Relaxed structures from a DFT study of interstitial Cl at the 1/2⟨110⟩ edge dislocation in Rh (Fm-3m)

They can include metastable forms and reference structures, such as a clean host or a free molecule. Learned potentials proposed many of the starting structures, and made any amorphous part.

The defect in the dipole's cell (ClRh744), relaxed in PBEsol with the first 494 atoms held:
745
Lattice="41.6992 0 0 0.0692 26.1953 2.3156 0 0 9.2623" pbc="T T T"
Rh 36.153 1.019 0.745
Rh 38.925 1.153 0.724
Rh 0.006 1.285 0.7
Rh 11.214 1.309 0.691
Rh 2.791 1.379 0.671
Rh 5.601 1.407 0.656
Rh 8.422 1.389 0.664
Rh 22.491 7.32 0.716
Rh 25.157 7.276 0.715
Rh 27.825 7.275 0.715
Rh 30.493 7.317 0.715
Rh 19.832 7.403 0.717
Rh 33.156 7.396 0.716
Rh 17.188 7.516 0.725
Rh 35.806 7.503 0.72
Rh 38.43 7.634 0.739
Rh 33.389 0.894 0.767
Rh 14.578 7.658 0.751
Rh 12.017 7.824 0.811
Rh 41.007 7.792 0.788
Rh 1.848 7.905 0.868
Rh 4.384 7.889 0.949
Rh 9.481 7.899 0.9
Rh 6.939 7.875 0.963
Rh 7.033 3.547 1.344
Rh 12.718 3.399 1.441
Rh 1.308 3.503 1.411
Rh 9.903 3.521 1.391
Rh 4.162 3.551 1.354
Rh 31.953 3.004 1.519
Rh 34.696 3.109 1.502
Rh 37.447 3.234 1.481
Rh 40.213 3.371 1.452
Rh 21.224 9.548 1.485
Rh 23.859 9.484 1.477
Rh 26.498 9.463 1.474
Rh 29.138 9.481 1.477
Rh 31.776 9.541 1.483
Rh 18.597 9.649 1.496
Rh 34.407 9.638 1.492
Rh 15.987 9.783 1.515
Rh 37.022 9.764 1.509
Rh 13.395 9.936 1.548
Rh 39.62 9.91 1.537
Rh 34.248 16.243 1.51
Rh 36.844 16.389 1.54
Rh 0.509 10.043 1.577
Rh 3.093 10.103 1.615
Rh 5.663 10.103 1.632
Rh 8.229 10.099 1.623
Rh 10.809 10.058 1.59
Rh 39.457 16.518 1.558
Rh 0.388 16.619 1.567
Rh 10.941 16.633 1.568
Rh 3.026 16.684 1.574
Rh 5.665 16.708 1.577
Rh 8.304 16.691 1.575
Rh 5.607 5.671 1.94
Rh 2.731 5.662 2.002
Rh 8.459 5.662 1.965
Rh 11.401 5.601 2.108
Rh 16.992 5.339 2.244
Rh 35.967 5.327 2.25
Rh 14.24 5.472 2.208
Rh 38.702 5.452 2.223
Rh 41.498 5.583 2.156
Rh 27.812 11.662 2.229
Rh 30.432 11.698 2.241
Rh 7.062 25.436 2.25
Rh 27.836 5.09 2.277
Rh 30.541 5.136 2.273
Rh 33.25 5.219 2.264
Rh 33.052 11.78 2.257
Rh 35.662 11.901 2.276
Rh 38.263 12.043 2.299
Rh 14.754 12.065 2.305
Rh 12.157 12.201 2.336
Rh 40.862 12.181 2.328
Rh 32.866 18.359 2.256
Rh 35.438 18.519 2.309
Rh 38.056 18.652 2.33
Rh 1.667 18.846 2.336
Rh 40.704 18.763 2.335
Rh 4.334 18.893 2.336
Rh 7.002 18.897 2.336
Rh 9.669 18.858 2.336
Rh 34.92 25 2.33
Rh 37.693 25.135 2.309
Rh 40.458 25.262 2.287
Rh 1.52 25.368 2.266
Rh 4.286 25.429 2.251
Rh 9.834 25.385 2.261
Rh 1.765 12.274 2.36
Rh 4.365 12.309 2.383
Rh 6.959 12.308 2.386
Rh 9.555 12.281 2.368
Rh 37.538 1.086 3.05
Rh 12.607 1.247 3.021
Rh 40.314 1.221 3.028
Rh 1.398 1.339 3
Rh 4.191 1.401 2.976
Rh 7.014 1.404 2.972
Rh 9.82 1.358 2.991
Rh 23.824 7.293 3.031
Rh 26.491 7.27 3.03
Rh 29.16 7.291 3.031
Rh 21.16 7.357 3.032
Rh 31.826 7.352 3.031
Rh 34.484 7.447 3.033
Rh 18.507 7.456 3.035
Rh 15.878 7.583 3.05
Rh 37.122 7.566 3.042
Rh 31.704 13.924 3.019
Rh 34.305 14.039 3.05
Rh 32.009 0.839 3.093
Rh 34.77 0.955 3.071
Rh 13.291 7.742 3.093
Rh 39.725 7.71 3.074
Rh 0.58 7.864 3.14
Rh 36.904 14.182 3.078
Rh 13.514 14.338 3.102
Rh 39.507 14.319 3.099
Rh 0.423 14.427 3.116
Rh 10.9 14.44 3.12
Rh 3.044 14.491 3.131
Rh 5.663 14.512 3.139
Rh 8.281 14.496 3.134
Rh 36.52 20.767 3.131
Rh 39.245 20.887 3.111
Rh 0.26 20.987 3.099
Rh 11.084 21.003 3.098
Rh 2.967 21.057 3.092
Rh 5.671 21.086 3.089
Rh 8.376 21.067 3.091
Rh 3.115 7.908 3.229
Rh 10.748 7.88 3.169
Rh 33.753 20.635 3.176
Rh 5.66 7.875 3.282
Rh 8.213 7.888 3.255
Rh 2.727 3.541 3.696
Rh 5.598 3.55 3.658
Rh 8.47 3.543 3.677
Rh 11.318 3.47 3.736
Rh 30.584 2.962 3.841
Rh 33.324 3.054 3.827
Rh 36.07 3.17 3.808
Rh 14.108 3.325 3.774
Rh 38.828 3.302 3.783
Rh 41.604 3.441 3.75
Rh 22.541 9.511 3.796
Rh 25.179 9.468 3.791
Rh 27.818 9.467 3.79
Rh 30.457 9.506 3.795
Rh 19.909 9.594 3.805
Rh 33.093 9.586 3.803
Rh 17.29 9.713 3.82
Rh 35.717 9.698 3.815
Rh 38.323 9.835 3.837
Rh 14.689 9.859 3.846
Rh 32.954 16.171 3.806
Rh 35.545 16.317 3.842
Rh 1.567 23.199 3.843
Rh 9.782 23.215 3.841
Rh 4.304 23.256 3.836
Rh 7.043 23.263 3.835
Rh 12.102 10.006 3.884
Rh 40.914 9.983 3.872
Rh 1.802 10.084 3.913
Rh 4.38 10.106 3.942
Rh 6.945 10.101 3.946
Rh 9.517 10.087 3.924
Rh 38.149 16.457 3.866
Rh 12.256 16.589 3.879
Rh 40.77 16.573 3.879
Rh 1.706 16.656 3.886
Rh 4.346 16.701 3.892
Rh 6.985 16.704 3.892
Rh 9.623 16.667 3.887
Rh 35.018 22.852 3.903
Rh 37.778 22.985 3.877
Rh 40.526 23.104 3.858
Rh 9.921 5.642 4.338
Rh 4.181 5.672 4.271
Rh 7.027 5.668 4.258
Rh 1.252 5.631 4.398
Rh 15.623 5.404 4.545
Rh 12.839 5.542 4.488
Rh 40.089 5.519 4.515
Rh 26.484 5.084 4.593
Rh 29.188 5.107 4.591
Rh 31.895 5.173 4.585
Rh 18.355 5.279 4.57
Rh 34.607 5.27 4.573
Rh 37.33 5.388 4.554
Rh 29.122 11.675 4.55
Rh 31.743 11.733 4.564
Rh 34.359 11.836 4.581
Rh 16.052 11.989 4.606
Rh 36.964 11.971 4.602
Rh 13.456 12.138 4.636
Rh 39.562 12.115 4.629
Rh 34.145 18.441 4.602
Rh 36.742 18.589 4.638
Rh 39.378 18.711 4.65
Rh 36.308 25.068 4.635
Rh 39.076 25.2 4.614
Rh 0.14 25.319 4.592
Rh 11.216 25.34 4.587
Rh 2.901 25.405 4.573
Rh 5.673 25.44 4.565
Rh 8.449 25.417 4.569
Rh 0.464 12.235 4.659
Rh 10.856 12.248 4.668
Rh 3.066 12.298 4.689
Rh 5.662 12.311 4.703
Rh 8.256 12.3 4.695
Rh 0.334 18.808 4.651
Rh 11.001 18.823 4.651
Rh 3 18.874 4.652
Rh 5.669 18.9 4.652
Rh 8.336 18.883 4.652
Rh 33.53 24.933 4.658
Rh 0.006 1.285 5.331
Rh 11.214 1.309 5.322
Rh 2.791 1.379 5.302
Rh 5.601 1.407 5.287
Rh 8.422 1.389 5.295
Rh 22.491 7.32 5.347
Rh 25.157 7.276 5.346
Rh 27.825 7.275 5.346
Rh 30.493 7.317 5.347
Rh 19.832 7.403 5.348
Rh 33.156 7.396 5.347
Rh 30.403 13.889 5.319
Rh 33.389 0.894 5.398
Rh 36.153 1.019 5.376
Rh 38.925 1.153 5.355
Rh 17.188 7.516 5.356
Rh 35.806 7.503 5.351
Rh 38.43 7.634 5.37
Rh 14.578 7.658 5.382
Rh 12.017 7.824 5.443
Rh 41.007 7.792 5.419
Rh 33.005 13.975 5.351
Rh 35.604 14.11 5.38
Rh 38.204 14.253 5.405
Rh 12.208 14.394 5.427
Rh 40.813 14.378 5.423
Rh 1.733 14.465 5.44
Rh 9.59 14.474 5.443
Rh 37.885 20.829 5.435
Rh 40.603 20.94 5.42
Rh 1.614 21.026 5.41
Rh 9.729 21.04 5.409
Rh 4.32 21.077 5.406
Rh 7.023 21.083 5.405
Rh 1.848 7.905 5.5
Rh 9.481 7.899 5.531
Rh 4.354 14.506 5.452
Rh 6.972 14.509 5.454
Rh 35.145 20.702 5.464
Rh 4.384 7.889 5.58
Rh 6.939 7.875 5.594
Rh 1.308 3.503 6.042
Rh 7.033 3.547 5.975
Rh 9.903 3.521 6.022
Rh 4.162 3.551 5.985
Rh 34.696 3.109 6.133
Rh 37.447 3.234 6.112
Rh 12.718 3.399 6.072
Rh 40.213 3.371 6.083
Rh 21.224 9.548 6.116
Rh 23.859 9.484 6.108
Rh 26.498 9.463 6.105
Rh 29.138 9.481 6.108
Rh 31.776 9.541 6.114
Rh 18.597 9.649 6.127
Rh 34.407 9.638 6.123
Rh 15.987 9.783 6.147
Rh 37.022 9.764 6.14
Rh 34.248 16.243 6.141
Rh 5.673 23.266 6.15
Rh 31.953 3.004 6.15
Rh 13.395 9.936 6.179
Rh 39.62 9.91 6.169
Rh 0.509 10.043 6.208
Rh 3.093 10.103 6.246
Rh 10.809 10.058 6.221
Rh 36.844 16.389 6.171
Rh 39.457 16.518 6.189
Rh 0.388 16.619 6.198
Rh 10.941 16.633 6.199
Rh 3.026 16.684 6.205
Rh 5.665 16.708 6.208
Rh 8.304 16.691 6.206
Rh 33.633 22.782 6.235
Rh 36.4 22.92 6.205
Rh 39.153 23.047 6.183
Rh 0.198 23.155 6.166
Rh 2.935 23.233 6.154
Rh 8.413 23.245 6.153
Rh 11.152 23.174 6.163
Rh 5.663 10.103 6.263
Rh 8.229 10.099 6.254
Rh 2.731 5.662 6.633
Rh 5.607 5.671 6.571
Rh 8.459 5.662 6.597
Rh 11.401 5.601 6.739
Rh 14.24 5.472 6.839
Rh 41.498 5.583 6.787
Rh 27.836 5.09 6.908
Rh 30.541 5.136 6.904
Rh 33.25 5.219 6.895
Rh 16.992 5.339 6.875
Rh 35.967 5.327 6.881
Rh 38.702 5.452 6.854
Rh 27.812 11.662 6.861
Rh 30.432 11.698 6.872
Rh 33.052 11.78 6.888
Rh 35.662 11.901 6.907
Rh 38.263 12.043 6.93
Rh 14.754 12.065 6.936
Rh 32.866 18.359 6.887
Rh 35.438 18.519 6.94
Rh 37.693 25.135 6.94
Rh 40.458 25.262 6.919
Rh 1.52 25.368 6.897
Rh 4.286 25.429 6.883
Rh 7.062 25.436 6.881
Rh 9.834 25.385 6.892
Rh 12.157 12.201 6.967
Rh 40.862 12.181 6.959
Rh 1.765 12.274 6.991
Rh 4.365 12.309 7.014
Rh 6.959 12.308 7.017
Rh 9.555 12.281 6.999
Rh 38.056 18.652 6.961
Rh 1.667 18.846 6.967
Rh 40.704 18.763 6.967
Rh 4.334 18.893 6.967
Rh 7.002 18.897 6.967
Rh 9.669 18.858 6.967
Rh 34.92 25 6.961
Rh 1.398 1.339 7.631
Rh 4.191 1.401 7.607
Rh 7.014 1.404 7.603
Rh 9.82 1.358 7.622
Rh 31.704 13.924 7.65
Rh 32.009 0.839 7.724
Rh 34.77 0.955 7.702
Rh 37.538 1.086 7.681
Rh 12.607 1.247 7.652
Rh 40.314 1.221 7.659
Rh 23.824 7.293 7.662
Rh 26.491 7.27 7.661
Rh 29.16 7.291 7.662
Rh 21.16 7.357 7.663
Rh 31.826 7.352 7.662
Rh 34.484 7.447 7.663
Rh 18.507 7.456 7.666
Rh 15.878 7.583 7.681
Rh 37.122 7.566 7.673
Rh 13.291 7.742 7.723
Rh 39.725 7.71 7.705
Rh 34.305 14.039 7.682
Rh 36.904 14.182 7.709
Rh 13.514 14.338 7.733
Rh 39.507 14.319 7.73
Rh 0.423 14.427 7.747
Rh 39.245 20.887 7.742
Rh 0.26 20.987 7.73
Rh 11.084 21.003 7.729
Rh 2.967 21.057 7.723
Rh 5.671 21.086 7.721
Rh 8.376 21.067 7.722
Rh 0.58 7.864 7.771
Rh 10.748 7.88 7.8
Rh 10.9 14.44 7.751
Rh 3.044 14.491 7.762
Rh 5.663 14.512 7.77
Rh 8.281 14.496 7.765
Rh 33.753 20.635 7.808
Rh 36.52 20.767 7.763
Rh 3.115 7.909 7.86
Rh 5.66 7.875 7.913
Rh 8.213 7.888 7.885
Rh 2.727 3.541 8.327
Rh 5.598 3.55 8.288
Rh 8.47 3.543 8.308
Rh 36.07 3.17 8.439
Rh 14.108 3.325 8.405
Rh 38.828 3.302 8.414
Rh 41.604 3.441 8.381
Rh 11.318 3.469 8.366
Rh 22.541 9.511 8.427
Rh 25.179 9.468 8.421
Rh 27.818 9.467 8.421
Rh 30.457 9.506 8.426
Rh 19.909 9.594 8.436
Rh 33.093 9.586 8.434
Rh 35.717 9.698 8.446
Rh 32.954 16.171 8.437
Rh 30.584 2.962 8.472
Rh 33.324 3.054 8.457
Rh 17.29 9.713 8.451
Rh 38.323 9.835 8.468
Rh 14.689 9.859 8.477
Rh 12.102 10.006 8.515
Rh 40.914 9.983 8.503
Rh 1.802 10.084 8.544
Rh 35.545 16.317 8.473
Rh 38.149 16.457 8.497
Rh 12.256 16.589 8.51
Rh 40.77 16.573 8.51
Rh 1.706 16.656 8.517
Rh 4.346 16.701 8.523
Rh 6.985 16.704 8.523
Rh 9.623 16.667 8.518
Rh 35.018 22.852 8.534
Rh 37.778 22.985 8.508
Rh 40.526 23.104 8.489
Rh 1.567 23.199 8.474
Rh 9.782 23.215 8.472
Rh 4.304 23.256 8.467
Rh 7.043 23.263 8.466
Rh 4.38 10.106 8.573
Rh 6.945 10.101 8.577
Rh 9.517 10.087 8.555
Rh 4.181 5.672 8.902
Rh 7.027 5.668 8.889
Rh 1.251 5.631 9.029
Rh 9.921 5.642 8.969
Rh 12.839 5.542 9.119
Rh 40.089 5.519 9.145
Rh 26.484 5.084 9.224
Rh 29.188 5.107 9.222
Rh 31.895 5.173 9.216
Rh 18.355 5.279 9.201
Rh 34.607 5.27 9.204
Rh 15.623 5.404 9.176
Rh 37.33 5.388 9.185
Rh 29.122 11.675 9.181
Rh 31.743 11.733 9.195
Rh 34.359 11.836 9.212
Rh 16.052 11.989 9.237
Rh 36.964 11.971 9.233
Rh 34.145 18.441 9.233
Rh 39.076 25.2 9.245
Rh 0.14 25.319 9.223
Rh 11.216 25.34 9.218
Rh 2.901 25.405 9.204
Rh 5.673 25.44 9.196
Rh 8.449 25.417 9.2
Rh 13.456 12.138 9.266
Rh 39.562 12.115 9.259
Rh 0.464 12.235 9.29
Rh 10.856 12.248 9.299
Rh 3.066 12.298 9.32
Rh 5.662 12.311 9.334
Rh 8.256 12.3 9.326
Rh 36.742 18.589 9.269
Rh 39.378 18.711 9.28
Rh 0.334 18.808 9.282
Rh 11.001 18.823 9.282
Rh 3 18.874 9.282
Rh 5.669 18.9 9.283
Rh 8.336 18.883 9.282
Rh 33.53 24.933 9.288
Rh 36.308 25.068 9.266
Rh 30.403 13.889 9.95
Rh 33.005 13.975 9.982
Rh 35.604 14.11 10.011
Rh 38.204 14.253 10.035
Rh 1.614 21.026 10.041
Rh 9.729 21.04 10.04
Rh 4.32 21.078 10.036
Rh 7.023 21.083 10.036
Rh 12.208 14.394 10.057
Rh 40.813 14.378 10.054
Rh 1.733 14.465 10.071
Rh 4.354 14.506 10.083
Rh 6.972 14.509 10.085
Rh 9.59 14.474 10.074
Rh 35.145 20.702 10.095
Rh 37.885 20.829 10.066
Rh 40.603 20.94 10.051
Rh 36.4 22.92 10.836
Rh 39.153 23.047 10.813
Rh 0.198 23.155 10.796
Rh 2.935 23.233 10.785
Rh 8.413 23.245 10.784
Rh 11.152 23.174 10.794
Rh 5.673 23.266 10.781
Rh 33.633 22.782 10.866
Rh 19.55 0.895 0.744
Rh 16.775 1.041 0.73
Rh 13.996 1.183 0.715
Rh 25.095 0.724 0.789
Rh 22.323 0.766 0.771
Rh 27.886 0.754 0.802
Rh 30.643 0.805 0.79
Rh 23.947 16.048 1.438
Rh 26.51 16.048 1.433
Rh 29.08 16.051 1.445
Rh 23.741 2.917 1.522
Rh 26.479 2.903 1.529
Rh 29.222 2.94 1.53
Rh 21.006 2.993 1.507
Rh 18.256 3.118 1.49
Rh 15.494 3.256 1.47
Rh 21.359 16.11 1.47
Rh 31.663 16.113 1.474
Rh 18.767 16.249 1.502
Rh 16.174 16.398 1.534
Rh 13.565 16.531 1.554
Rh 27.798 18.248 2.141
Rh 25.248 18.279 2.125
Rh 22.574 11.7 2.244
Rh 25.194 11.656 2.234
Rh 22.725 18.216 2.188
Rh 30.33 18.251 2.198
Rh 20.153 18.367 2.24
Rh 22.427 5.131 2.268
Rh 25.131 5.087 2.274
Rh 19.718 5.22 2.258
Rh 19.957 11.788 2.26
Rh 17.351 11.914 2.279
Rh 17.567 18.524 2.288
Rh 14.955 18.663 2.314
Rh 12.319 18.775 2.328
Rh 23.733 24.75 2.344
Rh 20.937 24.856 2.32
Rh 18.119 25.021 2.306
Rh 15.35 25.165 2.293
Rh 12.591 25.29 2.279
Rh 26.613 24.783 2.406
Rh 29.396 24.806 2.39
Rh 32.158 24.881 2.358
Rh 21.689 20.385 2.885
Rh 15.386 1.114 3.039
Rh 26.505 13.85 2.987
Rh 21.31 13.926 3.022
Rh 23.911 13.863 2.995
Rh 29.103 13.861 2.996
Rh 18.709 14.054 3.05
Rh 23.712 0.737 3.101
Rh 26.499 0.742 3.115
Rh 20.938 0.823 3.072
Rh 29.266 0.776 3.114
Rh 18.161 0.97 3.054
Rh 16.113 14.194 3.075
Rh 19.055 20.628 3.053
Rh 16.419 20.781 3.089
Rh 13.752 20.906 3.09
Rh 30.927 20.532 3.289
Rh 28.098 20.487 3.417
Rh 25.332 20.474 3.459
Rh 22.374 2.949 3.83
Rh 25.112 2.906 3.842
Rh 27.853 2.92 3.847
Rh 19.632 3.053 3.814
Rh 16.875 3.188 3.797
Rh 27.793 16.046 3.752
Rh 22.655 16.074 3.774
Rh 25.226 16.052 3.751
Rh 30.371 16.072 3.773
Rh 20.06 16.168 3.801
Rh 17.472 16.33 3.837
Rh 12.507 23.13 3.85
Rh 14.872 16.468 3.86
Rh 20.67 22.74 3.858
Rh 23.956 22.68 3.94
Rh 32.262 22.722 3.939
Rh 17.96 22.875 3.867
Rh 15.233 23.014 3.855
Rh 26.689 22.629 4.041
Rh 29.481 22.646 3.996
Rh 26.526 18.267 4.443
Rh 26.502 11.653 4.547
Rh 29.065 18.237 4.483
Rh 21.432 18.265 4.533
Rh 23.979 18.273 4.466
Rh 31.594 18.293 4.545
Rh 23.779 5.104 4.587
Rh 21.073 5.171 4.579
Rh 21.265 11.738 4.568
Rh 23.883 11.676 4.553
Rh 18.653 11.849 4.584
Rh 18.865 18.453 4.588
Rh 16.263 18.596 4.623
Rh 13.64 18.723 4.638
Rh 19.508 24.946 4.635
Rh 16.729 25.097 4.616
Rh 13.97 25.23 4.603
Rh 22.341 24.789 4.663
Rh 25.22 24.788 4.727
Rh 28.016 24.792 4.716
Rh 30.778 24.837 4.691
Cl 22.388 21.299 4.758
Rh 13.995 1.183 5.347
Rh 27.803 13.848 5.305
Rh 22.609 13.893 5.325
Rh 25.207 13.854 5.306
Rh 25.106 0.739 5.433
Rh 22.324 0.772 5.399
Rh 27.89 0.76 5.436
Rh 30.644 0.806 5.422
Rh 19.557 0.892 5.379
Rh 16.773 1.044 5.363
Rh 20.009 13.983 5.353
Rh 17.412 14.128 5.38
Rh 14.814 14.268 5.403
Rh 20.376 20.499 5.432
Rh 17.747 20.715 5.39
Rh 15.085 20.845 5.404
Rh 12.413 20.958 5.411
Rh 32.368 20.574 5.532
Rh 29.504 20.5 5.678
Rh 26.712 20.486 5.772
Rh 24.053 20.4 5.903
Rh 21.005 2.997 6.138
Rh 18.256 3.119 6.121
Rh 15.494 3.257 6.102
Rh 26.509 16.042 6.064
Rh 21.359 16.124 6.108
Rh 23.936 16.064 6.077
Rh 29.081 16.05 6.076
Rh 31.663 16.113 6.105
Rh 18.769 16.25 6.138
Rh 23.742 2.922 6.152
Rh 26.484 2.91 6.163
Rh 29.223 2.941 6.162
Rh 16.173 16.4 6.165
Rh 13.565 16.531 6.185
Rh 19.329 22.803 6.209
Rh 16.598 22.948 6.178
Rh 13.875 23.075 6.169
Rh 28.087 22.636 6.337
Rh 30.876 22.672 6.282
Rh 25.308 22.647 6.38
Rh 22.361 22.701 6.481
Rh 25.261 18.24 6.784
Rh 27.801 18.249 6.771
Rh 22.696 18.305 6.807
Rh 30.33 18.251 6.83
Rh 22.427 5.132 6.901
Rh 25.131 5.088 6.906
Rh 19.717 5.221 6.89
Rh 22.574 11.701 6.876
Rh 25.193 11.659 6.864
Rh 19.958 11.789 6.891
Rh 17.351 11.915 6.909
Rh 20.157 18.356 6.892
Rh 17.572 18.53 6.923
Rh 14.956 18.663 6.947
Rh 18.119 25.026 6.943
Rh 15.351 25.167 6.926
Rh 12.591 25.29 6.91
Rh 12.321 18.776 6.961
Rh 23.818 24.784 7.022
Rh 26.625 24.793 7.042
Rh 29.399 24.808 7.023
Rh 20.913 24.855 6.951
Rh 32.16 24.882 6.99
Rh 26.505 13.849 7.619
Rh 23.91 13.868 7.627
Rh 29.103 13.861 7.627
Rh 23.705 0.734 7.729
Rh 20.941 0.824 7.703
Rh 29.266 0.775 7.745
Rh 18.165 0.966 7.683
Rh 15.387 1.112 7.67
Rh 21.309 13.932 7.654
Rh 18.71 14.05 7.683
Rh 16.113 14.196 7.707
Rh 19.121 20.631 7.692
Rh 16.44 20.783 7.718
Rh 13.767 20.906 7.725
Rh 26.502 0.744 7.752
Rh 30.934 20.531 7.917
Rh 25.301 20.477 8.15
Rh 28.076 20.485 8.053
Rh 22.372 20.526 8.152
Rh 19.633 3.053 8.445
Rh 16.878 3.185 8.427
Rh 27.793 16.045 8.382
Rh 22.653 16.087 8.402
Rh 25.222 16.054 8.387
Rh 30.37 16.072 8.405
Rh 20.065 16.175 8.437
Rh 22.374 2.948 8.463
Rh 25.108 2.903 8.472
Rh 27.853 2.92 8.479
Rh 17.473 16.327 8.468
Rh 14.873 16.47 8.492
Rh 20.733 22.676 8.511
Rh 17.984 22.877 8.506
Rh 15.242 23.014 8.489
Rh 12.51 23.128 8.48
Rh 29.475 22.64 8.626
Rh 32.26 22.722 8.571
Rh 23.865 22.62 8.707
Rh 26.67 22.634 8.673
Rh 29.064 18.239 9.112
Rh 23.965 18.308 9.099
Rh 26.527 18.255 9.08
Rh 23.779 5.102 9.219
Rh 21.073 5.171 9.211
Rh 21.265 11.738 9.199
Rh 23.883 11.674 9.183
Rh 26.503 11.651 9.176
Rh 18.652 11.846 9.214
Rh 21.429 18.29 9.169
Rh 31.594 18.293 9.176
Rh 18.869 18.453 9.214
Rh 16.733 25.096 9.248
Rh 13.97 25.229 9.233
Rh 16.267 18.599 9.251
Rh 13.642 18.724 9.27
Rh 22.332 24.781 9.274
Rh 28.012 24.791 9.349
Rh 30.776 24.835 9.322
Rh 19.524 24.94 9.262
Rh 25.213 24.784 9.351
Rh 25.212 13.844 9.935
Rh 27.804 13.849 9.936
Rh 22.611 13.892 9.952
Rh 20.007 13.982 9.985
Rh 17.409 14.118 10.008
Rh 14.813 14.267 10.034
Rh 20.428 20.551 9.962
Rh 17.775 20.716 10.022
Rh 15.103 20.846 10.037
Rh 12.416 20.958 10.04
Rh 32.36 20.574 10.166
Rh 29.496 20.5 10.304
Rh 26.684 20.476 10.404
Rh 23.827 20.522 10.476
Rh 22.193 22.613 10.815
Rh 19.362 22.801 10.817
Rh 16.602 22.948 10.806
Rh 13.873 23.073 10.799
Rh 30.871 22.671 10.912
Rh 25.298 22.626 10.971
Rh 28.078 22.63 10.966
